Relaxed surfaces of GaTi2VO8 (Cmce)

Miller indices refer to the conventional cell with roughly a = 5.9 Å, b = 25.6 Å, c = 6.5 Å. A slab's termination, or an adsorbate's site, needn't be the most stable one. Unless it was free, the lattice is the bulk crystal's, which may come from another functional.

A (010) slab (8 Ga, 64 O, 16 Ti and 8 V atoms), relaxed in r2SCAN+rVV10 with the first 52 atoms held:
96
Lattice="5.8868 0 0 0 6.5552 0 0 0 39.2134" pbc="T T F"
O 2.943 4.806 13.04
O 0 5.027 13.04
O 0 1.529 13.52
O 2.943 1.749 13.52
Ga 1.472 1.639 14.81
Ga 4.415 1.639 14.81
O 1.364 3.649 14.825
O 4.523 3.649 14.825
V 0 4.65 14.821
V 2.943 5.183 14.821
O 1.579 6.184 14.825
O 4.307 6.184 14.825
O 0 1.584 16.038
O 2.943 1.693 16.038
O 2.943 4.837 16.661
O 0 4.996 16.661
Ti 0 1.61 17.9
Ti 2.943 1.668 17.9
O 1.493 0.355 17.996
O 4.394 0.355 17.996
O 1.451 2.923 17.996
O 4.436 2.923 17.996
Ti 1.472 4.916 18.026
Ti 4.415 4.916 18.026
O 0 4.905 19.21
O 2.943 4.928 19.21
O 0 1.627 20.003
O 2.943 1.65 20.003
Ti 1.472 1.639 21.188
Ti 4.415 1.639 21.188
O 1.493 3.632 21.217
O 4.394 3.632 21.217
O 1.451 6.2 21.217
O 4.436 6.2 21.217
Ti 0 4.888 21.313
Ti 2.943 4.945 21.313
O 2.943 1.559 22.552
O 0 1.718 22.552
O 0 4.862 23.175
O 2.943 4.971 23.175
O 1.364 0.371 24.388
O 4.523 0.371 24.388
V 0 1.372 24.393
V 2.943 1.906 24.393
O 1.579 2.906 24.388
O 4.307 2.906 24.388
Ga 1.472 4.916 24.404
Ga 4.415 4.916 24.404
O 0 4.806 25.693
O 2.943 5.027 25.693
O 2.943 1.529 26.173
O 0 1.749 26.173
O 0 1.639 7.359
O 2.943 1.639 7.359
Ti 1.472 1.639 8.419
Ti 4.415 1.639 8.419
O 1.446 3.681 8.443
O 4.441 3.681 8.443
O 1.498 6.152 8.443
O 4.389 6.152 8.443
Ti 2.943 4.865 8.748
Ti 0 4.968 8.748
O 0 1.539 9.911
O 2.943 1.739 9.911
O 2.943 4.858 10.533
O 0 4.975 10.533
O 1.584 0.352 11.729
O 4.302 0.352 11.729
V 2.943 1.372 11.7
V 0 1.905 11.7
O 1.359 2.925 11.729
O 4.528 2.925 11.729
Ga 1.472 4.916 11.809
Ga 4.415 4.916 11.809
Ga 1.472 1.639 27.404
Ga 4.415 1.639 27.404
O 1.584 3.63 27.485
O 4.302 3.63 27.485
V 2.943 4.65 27.513
V 0 5.183 27.513
O 1.359 6.203 27.485
O 4.528 6.203 27.485
O 2.943 1.58 28.681
O 0 1.697 28.681
O 0 4.817 29.302
O 2.943 5.016 29.302
Ti 2.943 1.588 30.465
Ti 0 1.69 30.465
O 1.446 0.404 30.77
O 4.441 0.404 30.77
O 1.498 2.874 30.77
O 4.389 2.874 30.77
Ti 1.472 4.916 30.795
Ti 4.415 4.916 30.795
O 0 4.916 31.854
O 2.943 4.917 31.854
